Relaxed point defects in NbBiRu (F-43m)

Each is one defect in a periodic cell, named by the atoms that it adds and removes. Nearby atoms may have rearranged, and its site needn't be the most stable one. Unless it was free, the lattice is the bulk crystal's, which may come from another functional.

Ru in place of one Bi atom (Bi15Nb16Ru17, charge -3, atomic moments summing to 1.9 μB), relaxed in r2SCAN:
48
Lattice="-6.2734 6.2734 -6.2734 6.2734 6.2734 -6.2734 -6.2734 -6.2734 -6.2734" pbc="T T T"
Nb -6.293 3.133 -15.672
Bi -3.165 3.138 -15.672
Ru -4.734 4.705 -14.081
Bi -3.126 6.307 -12.578
Nb -6.281 -0.001 -12.538
Bi -3.136 0.016 -12.515
Bi -6.296 3.121 -12.52
Bi -0.019 3.138 -12.549
Nb -3.144 3.152 -12.533
Nb -6.268 6.247 -12.522
Bi -0.009 9.417 -12.54
Nb -9.425 3.087 -12.427
Ru -1.569 -1.569 -10.971
Ru -11.016 1.517 -11.024
Ru -4.684 1.578 -10.954
Ru -1.579 4.738 -11.011
Ru -4.737 7.804 -10.982
Ru 1.55 7.828 -10.989
Ru -7.89 4.597 -10.871
Bi -6.283 -0.004 -9.415
Nb -3.137 -0.006 -9.378
Bi -0.01 -0.01 -9.397
Nb -9.408 0.133 -9.445
Nb -6.267 3.12 -9.395
Bi -3.063 3.127 -9.398
Nb 0.178 3.139 -9.407
Ru 2.975 3.109 -9.378
Nb 3.118 6.146 -9.359
Bi -6.296 6.248 -9.392
Nb -3.144 6.259 -9.425
Bi -0.02 6.28 -9.411
Ru -7.847 1.631 -7.904
Ru -4.722 -1.56 -7.831
Ru -1.573 1.514 -7.788
Ru -4.684 4.683 -7.849
Ru 1.522 4.761 -7.781
Ru -1.577 7.839 -7.837
Ru 4.699 7.835 -7.836
Nb 3.134 3.172 -6.413
Nb -6.266 0.01 -6.283
Nb -3.137 3.106 -6.269
Bi -0.011 3.125 -6.259
Bi -3.137 6.246 -6.285
Nb 6.265 6.265 -6.272
Bi -3.128 -0.053 -6.218
Ru -1.572 4.695 -4.701
Nb -0.019 3.124 -3.133
Bi 3.109 3.127 -3.144

Ru in place of one Bi atom (Bi15Nb16Ru17, charge -2, atomic moments summing to 0.9 μB), loosely relaxed in r2SCAN:
48
Lattice="-6.2734 6.2734 -6.2734 6.2734 6.2734 -6.2734 -6.2734 -6.2734 -6.2734" pbc="T T T"
Nb -6.294 3.151 -15.661
Bi -3.165 3.184 -15.669
Ru -7.858 1.583 -14.119
Ru -4.749 4.727 -14.062
Nb -6.272 0.013 -12.55
Bi -0.029 3.14 -12.566
Bi -3.105 6.288 -12.559
Bi -3.129 0.013 -12.516
Bi -6.328 3.146 -12.486
Nb -3.155 3.149 -12.534
Nb -6.25 6.273 -12.547
Bi 0.011 9.418 -12.517
Ru -1.56 -1.561 -10.978
Ru -10.992 1.553 -11.03
Ru -4.691 1.577 -10.964
Ru -1.565 4.717 -10.99
Ru -4.749 7.785 -11
Ru -8.044 4.466 -10.741
Bi -6.267 -0.026 -9.419
Nb -3.129 -0.008 -9.381
Bi 0.001 0.006 -9.417
Nb -9.389 0.159 -9.429
Bi -3.075 3.122 -9.391
Nb 0.154 3.169 -9.44
Bi -6.328 6.214 -9.417
Nb 3.085 6.232 -9.354
Nb -3.154 6.259 -9.42
Bi -0.03 6.297 -9.414
Nb -6.262 3.078 -9.349
Ru 2.98 3.064 -9.34
Ru -7.802 1.595 -7.865
Ru 4.689 7.844 -7.854
Ru -4.703 -1.572 -7.837
Ru -1.564 1.511 -7.786
Ru -4.69 4.693 -7.846
Ru 1.554 4.765 -7.826
Nb 3.158 3.159 -6.437
Nb -6.248 0.009 -6.283
Nb -3.125 3.109 -6.266
Bi 0.006 3.142 -6.28
Bi -3.129 6.246 -6.28
Nb -6.274 6.272 -6.287
Nb -3.194 -3.195 -6.228
Bi -3.111 -0.073 -6.199
Ru -4.701 1.56 -4.7
Ru -1.557 4.698 -4.715
Nb -0.021 3.115 -3.15
Bi 3.108 3.124 -3.182

Ru in place of one Bi atom (Bi15Nb16Ru17, charge -4, atomic moments summing to 2.8 μB), loosely relaxed in r2SCAN:
48
Lattice="-6.2734 6.2734 -6.2734 6.2734 6.2734 -6.2734 -6.2734 -6.2734 -6.2734" pbc="T T T"
Ru -7.837 4.705 -17.238
Nb -6.288 3.131 -15.673
Bi -3.156 3.136 -15.672
Ru -1.568 1.567 -14.105
Ru -4.732 4.701 -14.089
Bi -3.138 6.286 -12.557
Nb -6.278 -0.005 -12.539
Bi -3.13 0.003 -12.527
Bi -6.289 3.122 -12.528
Nb -3.147 3.14 -12.531
Bi -0.015 3.139 -12.541
Nb -6.274 6.258 -12.531
Bi -0.007 9.414 -12.537
Nb -0.006 12.539 -12.543
Nb -9.425 3.111 -12.407
Ru -11.019 1.518 -11.019
Ru -4.695 1.562 -10.97
Ru -1.582 4.72 -10.992
Ru 1.55 7.831 -10.983
Ru -7.848 4.674 -10.946
Bi -6.281 -0.007 -9.411
Nb -3.143 -0.004 -9.391
Bi -0.01 -0.006 -9.395
Nb -9.419 0.142 -9.419
Nb -6.371 3.124 -9.399
Bi -3.11 3.128 -9.399
Nb 0.171 3.133 -9.404
Ru 3.057 3.111 -9.383
Nb 3.12 6.131 -9.385
Nb -3.146 6.256 -9.413
Bi -0.015 6.271 -9.411
Ru -4.722 -1.565 -7.833
Ru -1.579 1.536 -7.809
Ru -7.823 1.569 -7.841
Ru -4.695 4.697 -7.835
Ru 1.525 4.75 -7.788
Ru -1.569 7.833 -7.842
Nb 3.125 3.146 -6.418
Nb -6.271 0.002 -6.274
Nb -3.142 3.118 -6.271
Bi -0.01 3.123 -6.265
Bi -3.13 6.256 -6.273
Bi -3.138 -0.028 -6.243
Ru 1.541 1.541 -4.703
Ru -1.565 4.69 -4.703
Bi -0.015 -0.015 -3.119
Nb -0.015 3.126 -3.131
Bi 3.118 3.127 -3.138

Bi in place of one Nb atom (Bi17Nb15Ru16, charge +2), relaxed in r2SCAN:
48
Lattice="-6.2734 6.2734 -6.2734 6.2734 6.2734 -6.2734 -6.2734 -6.2734 -6.2734" pbc="T T T"
Bi -3.128 9.41 -15.672
Ru -1.618 1.582 -14.124
Ru -4.686 4.699 -14.131
Bi -6.279 3.143 -12.556
Nb -6.263 6.269 -12.556
Bi -3.131 6.281 -12.556
Nb -3.14 9.406 -12.565
Nb -3.148 3.142 -12.542
Bi -0.023 3.225 -12.548
Bi -0.028 9.324 -12.531
Ru -10.939 1.588 -10.967
Ru -4.708 1.578 -10.983
Ru -1.591 4.717 -10.968
Ru -4.696 7.841 -10.976
Nb -9.402 0.006 -9.423
Bi -6.267 -0.005 -9.405
Nb -3.135 0.003 -9.416
Nb -6.289 3.125 -9.422
Bi -3.127 3.116 -9.418
Nb -0.01 3.138 -9.415
Nb -3.152 6.237 -9.41
Bi -0.007 6.277 -9.421
Nb 3.126 6.256 -9.414
Bi -3.143 9.387 -9.396
Nb 0.017 9.4 -9.411
Bi -0.024 -0.023 -9.349
Ru -4.689 -1.575 -7.853
Ru -7.837 1.566 -7.858
Ru -4.665 4.673 -7.853
Ru 1.564 4.703 -7.859
Ru -1.569 7.845 -7.853
Ru -1.562 1.574 -7.85
Nb -6.263 -0.004 -6.277
Bi -3.129 0.006 -6.282
Nb -3.125 3.136 -6.286
Bi 0.006 3.126 -6.275
Bi -6.206 6.305 -6.311
Bi -3.046 6.258 -6.264
Nb -0.018 6.27 -6.278
Bi 3.019 6.255 -6.263
Nb -3.149 -3.136 -6.246
Ru -1.59 -1.584 -4.722
Ru -4.689 1.576 -4.705
Ru -1.544 4.693 -4.699
Ru 4.657 4.688 -4.71
Bi -0.026 -0.007 -3.218
Bi -3.14 3.148 -3.157
Nb -0.001 3.121 -3.126

Bi in place of one Ru atom (Bi17Nb16Ru15, charge +1), loosely relaxed in r2SCAN:
48
Lattice="-6.2734 6.2734 -6.2734 6.2734 6.2734 -6.2734 -6.2734 -6.2734 -6.2734" pbc="T T T"
Bi -6.367 6.13 -15.711
Ru -4.7 4.676 -14.123
Bi -0.249 3.251 -12.76
Nb -3.216 3.129 -12.578
Nb -6.266 6.25 -12.573
Bi -3.154 6.253 -12.561
Nb -0.02 -0.007 -12.525
Bi -6.246 3.093 -12.542
Nb -3.124 9.36 -12.477
Ru -4.708 1.521 -10.991
Ru -7.785 4.748 -11.047
Ru -4.71 7.788 -10.982
Ru -1.652 10.875 -11.002
Bi 1.629 1.975 -10.882
Ru -1.609 4.731 -10.949
Nb -3.162 -0.054 -9.414
Nb -9.357 -0.045 -9.394
Bi -6.259 -0.035 -9.417
Nb -6.171 3.124 -9.409
Bi -3.152 3.08 -9.448
Nb -3.142 6.238 -9.401
Bi -6.258 6.251 -9.388
Bi -0.001 6.326 -9.432
Bi -3.19 9.343 -9.403
Nb -0.043 9.368 -9.406
Nb -0.196 3.359 -9.234
Bi -9.082 3.375 -9.143
Ru -1.559 1.553 -7.869
Ru -4.694 4.655 -7.865
Ru 1.514 4.715 -7.853
Ru 4.629 7.785 -7.912
Ru -4.666 -1.569 -7.831
Ru -7.79 1.492 -7.807
Ru -1.578 7.828 -7.829
Nb -2.952 -2.932 -6.428
Nb -6.275 0.023 -6.278
Bi -3.142 0.051 -6.272
Bi -6.259 3.147 -6.273
Nb -3.107 3.099 -6.306
Bi 0.04 3.076 -6.273
Bi -3.083 6.143 -6.273
Nb 0.011 6.228 -6.28
Bi 3.131 6.242 -6.283
Ru -4.714 1.574 -4.721
Ru -1.501 4.619 -4.698
Nb -3.141 0.061 -3.158
Bi -3.168 3.149 -3.172
Nb -0.033 3.091 -3.204

Bi in place of one Ru atom (Bi17Nb16Ru15, charge +3), loosely relaxed in r2SCAN:
48
Lattice="-6.2734 6.2734 -6.2734 6.2734 6.2734 -6.2734 -6.2734 -6.2734 -6.2734" pbc="T T T"
Bi -6.366 6.078 -15.671
Ru -1.522 1.535 -14.066
Ru -7.871 1.563 -14.081
Ru -4.661 4.641 -14.117
Bi -0.219 3.4 -12.739
Nb -6.25 6.262 -12.563
Bi -3.154 6.271 -12.577
Nb -0.007 6.361 -12.55
Bi -6.253 3.108 -12.543
Nb -3.195 3.12 -12.524
Nb -3.159 9.37 -12.514
Ru -4.706 1.538 -10.986
Bi 1.56 1.894 -10.967
Ru -4.708 7.795 -10.984
Ru -1.634 10.86 -11.027
Ru -1.61 4.762 -10.941
Nb -9.421 -0.119 -9.435
Bi -6.279 -0.027 -9.424
Nb -3.156 -0.045 -9.439
Nb -6.21 3.112 -9.441
Bi -3.154 3.098 -9.425
Bi -6.253 6.26 -9.388
Nb -3.157 6.254 -9.406
Bi -0.005 6.333 -9.407
Nb -0.029 9.344 -9.405
Bi -3.166 9.358 -9.42
Nb -0.179 3.358 -9.244
Ru -7.87 1.532 -7.898
Ru -1.53 1.563 -7.885
Ru -4.735 4.635 -7.855
Ru -4.662 -1.546 -7.845
Ru 1.531 4.732 -7.846
Nb -2.964 -2.922 -6.437
Bi -3.129 0.061 -6.287
Bi -6.285 3.098 -6.292
Nb -3.109 3.078 -6.287
Bi 0.03 3.093 -6.267
Bi -3.057 6.093 -6.292
Nb -6.256 6.164 -6.257
Nb 0.016 6.237 -6.257
Bi 3.148 6.255 -6.271
Ru -1.534 -1.513 -4.753
Ru -4.705 1.574 -4.71
Ru -1.515 4.589 -4.665
Nb 0.023 3.088 -3.177
Nb -3.127 0.08 -3.146
Bi -3.122 3.088 -3.123
Bi -2.909 -2.877 -2.946

Bi in place of one Ru atom (Bi17Nb16Ru15, charge -1), relaxed in r2SCAN:
48
Lattice="-6.2734 6.2734 -6.2734 6.2734 6.2734 -6.2734 -6.2734 -6.2734 -6.2734" pbc="T T T"
Bi -6.4 6.029 -15.649
Ru -7.871 1.558 -14.066
Ru -1.562 1.558 -14.092
Ru -4.676 4.624 -14.095
Bi -0.178 3.383 -12.632
Nb -6.252 6.256 -12.562
Bi -3.17 6.309 -12.583
Nb -0.095 12.416 -12.594
Bi -3.139 0.018 -12.537
Bi -6.274 3.098 -12.533
Nb -3.193 3.176 -12.544
Bi -0.009 9.388 -12.541
Ru -4.705 1.558 -10.985
Bi 1.569 1.635 -10.97
Ru -7.718 4.819 -11.047
Ru -4.703 7.833 -10.984
Ru -1.685 10.858 -11.03
Ru -1.684 4.821 -10.921
Nb -9.312 -0.135 -9.364
Nb -3.178 -0.051 -9.425
Bi -6.272 0.019 -9.43
Bi -3.135 3.097 -9.436
Nb -6.208 3.176 -9.423
Nb -3.155 6.255 -9.403
Bi -0.012 6.315 -9.421
Nb -0.037 9.331 -9.373
Bi -3.174 9.355 -9.377
Nb -0.111 3.303 -9.344
Ru -4.666 -1.503 -7.869
Ru -7.849 1.555 -7.874
Ru -1.54 1.561 -7.9
Ru -4.729 4.625 -7.872
Ru 1.527 4.77 -7.827
Nb -3.03 -2.976 -6.341
Bi -3.121 0.036 -6.271
Nb -6.305 0.076 -6.316
Nb -3.099 3.057 -6.32
Bi 0.039 3.08 -6.312
Nb 3.12 3.139 -6.269
Bi -3.018 6.033 -6.308
Nb 0.035 6.221 -6.267
Ru -4.704 1.568 -4.713
Ru -1.452 4.581 -4.667
Bi -3.127 3.112 -3.154
Nb 0.016 3.141 -3.151
Bi -2.946 -2.882 -3.054
Bi 0.036 0.036 -3.103
Nb -3.103 0.079 -3.102

Bi in place of one Ru atom (Bi17Nb16Ru15, charge +2, atomic moments summing to 0.9 μB), loosely relaxed in r2SCAN:
48
Lattice="-6.2734 6.2734 -6.2734 6.2734 6.2734 -6.2734 -6.2734 -6.2734 -6.2734" pbc="T T T"
Bi -6.363 6.084 -15.684
Ru -7.87 1.563 -14.077
Ru -1.558 1.551 -14.094
Ru -4.67 4.642 -14.113
Bi -0.226 3.384 -12.751
Nb -6.248 6.256 -12.567
Bi -3.151 6.267 -12.577
Nb -0.037 12.419 -12.554
Bi -6.253 3.102 -12.535
Nb -3.202 3.121 -12.532
Nb -3.145 9.372 -12.514
Ru -4.705 1.533 -10.983
Ru -4.703 7.793 -10.981
Ru -1.651 10.85 -11.014
Ru -1.604 4.753 -10.941
Nb -9.428 -0.083 -9.444
Bi -6.283 -0.024 -9.422
Nb -3.162 -0.05 -9.428
Nb -6.206 3.124 -9.423
Bi -3.146 3.089 -9.432
Nb -3.148 6.246 -9.406
Bi -6.251 6.264 -9.379
Bi -0.003 6.333 -9.41
Bi -3.176 9.35 -9.405
Nb -0.033 9.349 -9.394
Nb -0.16 3.349 -9.249
Ru -7.843 1.527 -7.869
Ru -1.53 1.563 -7.884
Ru -4.714 4.633 -7.863
Ru -4.662 -1.543 -7.84
Ru 1.521 4.749 -7.831
Nb -2.96 -2.924 -6.419
Nb -6.276 0.082 -6.277
Bi -3.124 0.06 -6.277
Bi -6.277 3.11 -6.285
Nb -3.098 3.079 -6.295
Bi 0.04 3.086 -6.272
Bi -3.058 6.094 -6.281
Nb 0.013 6.233 -6.259
Bi 3.145 6.253 -6.269
Ru -1.508 -1.499 -4.76
Bi -4.723 -4.384 -4.724
Ru -4.702 1.575 -4.71
Ru -1.505 4.589 -4.67
Nb 0.013 3.093 -3.188
Nb -3.12 0.078 -3.127
Bi -3.136 3.11 -3.139
Bi -2.911 -2.887 -2.954

Bi in place of one Ru atom (Bi17Nb16Ru15, charge +4, atomic moments summing to 2.6 μB), relaxed in r2SCAN:
48
Lattice="-6.2734 6.2734 -6.2734 6.2734 6.2734 -6.2734 -6.2734 -6.2734 -6.2734" pbc="T T T"
Ru -7.821 1.595 -14.124
Ru -4.66 4.698 -14.122
Nb -9.227 3.288 -12.682
Bi -0.206 3.333 -12.74
Nb -0.15 12.393 -12.667
Bi -6.232 3.135 -12.551
Nb -6.23 -0.005 -12.539
Nb -3.191 3.119 -12.533
Nb -6.255 6.284 -12.527
Bi -3.139 6.273 -12.536
Nb -3.141 9.389 -12.515
Ru -4.703 1.56 -10.979
Ru -7.797 4.737 -11.022
Ru -4.701 7.826 -10.981
Ru -1.612 10.925 -11.021
Ru -7.813 -1.606 -10.928
Ru -1.581 4.712 -10.946
Bi -6.251 -0.004 -9.41
Nb -3.187 -0.01 -9.419
Nb -6.223 3.131 -9.418
Bi -3.164 3.125 -9.41
Bi -6.26 6.276 -9.421
Nb -3.145 6.274 -9.44
Bi 0.004 6.299 -9.414
Bi -3.15 9.388 -9.422
Nb 0.004 9.368 -9.422
Bi 3.132 9.387 -9.413
Bi -0.167 -0.159 -9.293
Nb -9.326 -0.082 -9.347
Bi -9.236 3.301 -9.266
Nb -0.149 3.273 -9.269
Ru -4.727 4.683 -7.853
Ru -4.675 -1.565 -7.835
Ru -7.829 1.519 -7.84
Ru -1.577 1.601 -7.834
Ru 1.535 4.727 -7.832
Ru 4.696 7.812 -7.843
Bi -2.967 6.109 -6.402
Bi -3.13 0.03 -6.269
Nb -6.254 0.05 -6.254
Bi -6.27 3.105 -6.279
Nb -3.136 3.095 -6.261
Bi 0.015 3.128 -6.253
Bi 3.109 6.267 -6.272
Bi -4.736 -4.641 -4.758
Ru -4.702 1.567 -4.706
Nb 0.014 3.109 -3.19
Nb -3.141 0.041 -3.141

One interstitial Nb atom (Bi36Nb37Ru36, charge +5), relaxed in r2SCAN:
109
Lattice="0 -6.2734 12.5469 12.5469 0 6.2734 -6.2734 12.5469 0" pbc="T T T"
Bi -3.128 6.285 0.027
Ru 1.558 1.585 1.584
Ru -1.551 4.715 1.571
Bi -0.01 0.009 3.124
Nb 3.14 0.012 3.145
Bi 6.265 0.003 3.133
Nb 0.015 3.144 3.107
Bi 3.155 3.142 3.123
Nb 3.135 6.275 3.137
Nb -3.128 6.281 3.154
Bi -0.012 6.291 3.155
Bi -3.144 9.415 3.173
Nb -0.008 9.416 3.154
Ru 1.554 -1.553 4.725
Ru 4.713 1.591 4.708
Ru 1.617 4.752 4.668
Ru -1.569 7.851 4.735
Ru 4.713 7.856 4.695
Ru 1.562 10.987 4.699
Ru -1.567 1.575 4.763
Nb 0.069 -0.056 6.215
Bi 9.419 0.002 6.247
Bi 0.089 3.236 6.186
Bi 3.161 0.024 6.278
Nb 6.292 0.008 6.268
Nb 3.185 3.145 6.269
Bi 6.308 3.141 6.265
Nb 9.431 3.133 6.263
Bi -3.134 6.289 6.296
Nb 0.009 6.312 6.28
Bi 3.157 6.287 6.28
Nb 6.284 6.28 6.277
Nb -3.131 9.419 6.294
Bi -0.001 9.435 6.283
Nb 3.134 9.415 6.267
Bi 6.26 9.405 6.292
Nb 6.272 12.546 6.271
Ru 4.701 -1.544 7.845
Nb -1.573 1.564 7.838
Ru 1.516 1.574 7.84
Ru 7.872 1.573 7.834
Ru -1.57 4.65 7.85
Ru 4.72 4.695 7.828
Ru 1.561 7.838 7.829
Ru 4.692 10.989 7.849
Ru -4.712 7.842 7.86
Ru 7.85 7.855 7.855
Nb 0.002 -3.175 9.41
Bi 3.146 -3.13 9.403
Nb 6.276 -3.133 9.409
Nb 3.177 -0.001 9.412
Bi 6.293 0.013 9.395
Nb 9.417 -0.007 9.368
Bi 3.16 3.128 9.399
Nb 6.292 3.128 9.401
Bi 9.431 3.134 9.392
Nb -3.142 6.303 9.425
Bi -0.011 6.292 9.401
Nb 3.141 6.265 9.403
Bi 6.276 6.269 9.41
Bi 3.144 9.391 9.396
Nb 6.268 9.406 9.418
Bi 0.087 -0.083 9.499
Bi -3.235 3.227 9.5
Nb 0.062 3.195 9.476
Ru 7.806 -1.618 10.936
Ru -1.575 1.572 10.927
Ru 1.604 -1.601 11.014
Ru 4.708 1.554 10.972
Ru -4.75 4.747 11.028
Ru 1.555 4.69 10.966
Ru 7.849 4.7 10.985
Ru -1.583 7.831 10.971
Ru 4.698 7.829 10.984
Bi 6.259 -3.154 12.544
Nb 9.406 -3.193 12.537
Bi -0.008 -3.146 12.54
Nb 3.135 -3.134 12.546
Bi 9.324 -0.098 12.452
Nb 6.244 -0.013 12.539
Nb 3.125 3.119 12.549
Bi 6.255 3.117 12.55
Nb 9.348 3.197 12.485
Bi 3.129 6.243 12.541
Nb -0.013 6.267 12.549
Nb 0.002 -0.002 12.585
Bi 3.13 0.009 12.556
Nb -3.144 3.142 12.594
Bi -0.024 3.133 12.569
Bi -3.141 6.288 12.566
Nb 6.266 6.257 12.553
Bi 6.261 9.387 12.557
Ru 7.84 -4.713 14.099
Ru 4.72 -1.556 14.101
Ru 10.981 -1.513 14.113
Ru 1.547 1.567 14.109
Ru 7.899 1.567 14.109
Ru -1.592 4.702 14.126
Ru 4.697 4.68 14.113
Bi 9.415 -3.157 15.657
Nb 6.28 -3.139 15.67
Nb 9.353 -0.059 15.747
Bi 6.26 0.009 15.673
Bi 3.111 3.128 15.681
Nb 6.233 3.131 15.69
Nb 3.128 6.256 15.674
Bi 6.256 6.256 15.67
Ru 10.982 -4.696 17.23
Ru 7.863 -1.552 17.238

One interstitial Nb atom (Bi36Nb37Ru36, charge +4, atomic moments summing to 0.9 μB), relaxed in r2SCAN:
109
Lattice="0 -6.2734 12.5469 12.5469 0 6.2734 -6.2734 12.5469 0" pbc="T T T"
Nb -0.002 0.001 0.01
Bi -3.125 6.282 0.035
Ru 1.563 1.586 1.583
Ru -1.544 4.713 1.577
Bi -0.008 0.01 3.128
Nb 3.145 0.014 3.146
Nb 0.017 3.142 3.111
Bi 3.156 3.144 3.126
Nb 0.001 9.42 3.149
Nb -3.125 6.279 3.154
Bi -0.005 6.293 3.153
Bi -3.137 9.417 3.171
Ru 1.565 -1.553 4.725
Ru 4.719 1.595 4.708
Ru 1.617 4.754 4.671
Ru -1.562 7.854 4.733
Ru 4.713 7.859 4.7
Ru 1.566 10.99 4.702
Ru -1.562 1.575 4.768
Nb 0.068 -0.052 6.22
Bi 0.091 3.237 6.181
Bi 3.171 0.021 6.277
Nb 6.293 0.007 6.269
Bi 9.42 0.003 6.258
Nb 3.189 3.144 6.274
Bi 6.309 3.142 6.27
Nb 9.432 3.135 6.273
Bi -3.134 6.299 6.294
Nb 0.007 6.317 6.281
Bi 3.158 6.29 6.283
Nb 6.287 6.283 6.279
Nb -3.128 9.42 6.294
Bi 0.003 9.437 6.28
Nb 3.135 9.417 6.27
Bi 6.263 9.407 6.294
Ru 4.706 -1.547 7.848
Ru 1.523 1.565 7.832
Ru 7.869 1.574 7.838
Ru -1.578 4.661 7.841
Ru 4.723 4.697 7.832
Ru 1.559 7.84 7.83
Nb -1.535 1.601 7.874
Ru -4.708 7.847 7.866
Ru 7.853 7.857 7.859
Ru 4.697 10.988 7.851
Nb 0.005 -3.168 9.418
Bi 3.149 -3.127 9.407
Nb 3.179 0.002 9.411
Bi 6.29 0.009 9.394
Nb 9.411 -0.012 9.385
Bi 3.152 3.129 9.401
Nb 6.291 3.132 9.409
Bi 9.432 3.132 9.399
Nb -3.136 6.306 9.423
Bi -0.008 6.281 9.403
Nb 3.144 6.266 9.411
Bi 6.277 6.273 9.413
Nb -0.001 9.401 9.403
Bi 3.14 9.391 9.396
Nb 6.27 9.412 9.424
Bi 0.091 -0.091 9.503
Bi -3.237 3.228 9.501
Nb 0.066 3.198 9.477
Ru 7.805 -1.614 10.934
Ru -1.58 1.563 10.933
Ru 1.61 -1.597 11.02
Ru 4.713 1.557 10.969
Ru -4.745 4.747 11.028
Ru 1.582 4.715 10.992
Ru 7.85 4.706 10.987
Ru -1.581 7.834 10.969
Ru 4.705 7.839 10.986
Bi 6.26 -3.153 12.542
Nb 9.403 -3.17 12.536
Bi -0.001 -3.144 12.545
Bi 9.328 -0.091 12.459
Nb 6.259 -0.015 12.536
Nb 9.355 3.197 12.493
Nb 3.143 -3.138 12.552
Nb 0.007 0.001 12.587
Bi 3.14 0.014 12.558
Nb -3.138 3.14 12.596
Bi -0.017 3.133 12.559
Nb 3.136 3.132 12.551
Bi 6.257 3.12 12.554
Bi -3.135 6.288 12.567
Nb -0.002 6.269 12.552
Bi 3.142 6.265 12.556
Nb 6.273 6.266 12.557
Bi 6.264 9.394 12.563
Ru 7.842 -4.702 14.108
Ru 4.719 -1.556 14.104
Ru 10.983 -1.507 14.117
Ru 1.553 1.57 14.113
Ru 7.902 1.569 14.114
Ru -1.585 4.702 14.127
Ru 4.702 4.69 14.123
Bi 6.27 -6.268 15.681
Bi 9.422 -3.152 15.665
Nb 6.287 -3.133 15.672
Nb 9.357 -0.053 15.746
Nb 3.147 0.007 15.683
Bi 6.262 0.011 15.675
Bi 3.116 3.134 15.684
Nb 6.236 3.135 15.693
Nb 3.132 6.268 15.684
Bi 6.26 6.264 15.679
Ru 10.987 -4.696 17.24
Ru 7.864 -1.553 17.245

One interstitial Ru atom (Bi36Nb36Ru37, charge +2), relaxed in r2SCAN:
109
Lattice="0 -6.2734 12.5469 12.5469 0 6.2734 -6.2734 12.5469 0" pbc="T T T"
Ru 1.558 1.579 1.591
Ru -1.56 4.713 1.57
Nb 3.137 -0.002 3.147
Bi 3.158 3.142 3.125
Nb 0.015 3.15 3.124
Nb -3.138 6.273 3.139
Bi -0.001 6.292 3.133
Bi -3.132 9.405 3.145
Nb -0.001 9.414 3.132
Bi -0.017 0.011 3.155
Ru 1.575 -1.579 4.701
Ru 4.704 1.576 4.711
Ru 1.618 4.755 4.661
Ru -1.566 7.839 4.717
Ru 4.717 7.86 4.693
Ru 1.563 10.987 4.699
Ru -1.569 1.574 4.781
Bi 0.087 3.224 6.19
Nb 0.024 -0.024 6.253
Bi 3.124 0.016 6.283
Nb 6.271 0.002 6.269
Bi 9.406 0.005 6.261
Nb 12.531 0.012 6.299
Nb 3.165 3.15 6.261
Bi 6.281 3.132 6.28
Nb 9.411 3.139 6.278
Bi -3.129 6.266 6.289
Nb 0.014 6.295 6.263
Bi 3.158 6.291 6.272
Nb 6.284 6.274 6.273
Nb -3.138 9.405 6.274
Bi -0.006 9.424 6.269
Nb 3.133 9.415 6.269
Bi 6.256 9.412 6.294
Ru 4.691 -1.559 7.838
Ru -1.57 1.569 7.84
Ru 1.495 1.571 7.841
Ru 7.854 1.568 7.847
Ru -1.571 4.633 7.842
Ru 4.703 4.699 7.838
Ru 1.556 7.833 7.826
Ru 7.85 7.85 7.84
Ru -4.709 7.841 7.852
Ru 4.69 10.992 7.853
Nb 0.011 -3.158 9.424
Bi 3.145 -3.144 9.407
Nb 3.158 -0.013 9.42
Bi 6.269 0.001 9.392
Nb 9.4 -0.013 9.391
Bi 3.131 3.119 9.396
Nb 6.278 3.139 9.412
Bi 9.426 3.128 9.418
Nb 0.027 3.156 9.434
Nb -3.148 6.287 9.426
Bi -0.011 6.255 9.395
Nb 3.139 6.263 9.411
Bi 6.266 6.281 9.404
Nb -0.009 9.386 9.394
Bi 3.134 9.388 9.393
Nb 6.275 9.41 9.42
Bi 0.083 -0.083 9.492
Bi -3.225 3.221 9.496
Ru 7.797 -1.615 10.932
Ru -1.57 1.571 10.904
Ru 1.611 -1.608 11.021
Ru 4.708 1.561 10.974
Ru 1.579 4.709 10.985
Ru 7.832 4.718 10.969
Ru -4.754 4.752 11.028
Ru -1.577 7.821 10.969
Ru 4.7 7.847 10.987
Bi 6.261 -3.159 12.542
Nb 9.403 -3.165 12.537
Bi 9.328 -0.088 12.462
Bi -3.122 0.013 12.54
Nb 6.263 -0.016 12.534
Bi -0.017 3.126 12.534
Nb 3.143 3.135 12.545
Nb 9.387 3.163 12.524
Nb 0.005 6.262 12.548
Nb 6.275 6.27 12.546
Nb 3.151 -3.151 12.561
Bi -0.004 -3.145 12.555
Bi 12.535 -3.132 12.564
Nb 0.013 -0.008 12.566
Bi 3.144 0.004 12.556
Nb -3.149 3.148 12.573
Bi 6.28 3.12 12.555
Bi -3.142 6.285 12.569
Bi 3.14 6.263 12.55
Ru 7.849 -4.701 14.11
Ru 4.726 -1.557 14.107
Ru 10.98 -1.495 14.116
Ru 1.561 1.575 14.101
Ru 7.917 1.571 14.112
Ru -1.572 4.701 14.113
Ru 4.709 4.696 14.117
Bi 6.268 -6.268 15.678
Nb 6.286 -3.136 15.686
Bi 9.421 -3.125 15.669
Nb 3.162 0.017 15.672
Bi 6.29 0.015 15.672
Nb 9.389 -0.024 15.706
Bi 3.123 3.14 15.678
Nb 6.254 3.148 15.696
Nb 3.134 6.277 15.682
Bi 6.254 6.278 15.683
Ru 10.975 -4.689 17.246
Ru 7.838 -1.575 17.263
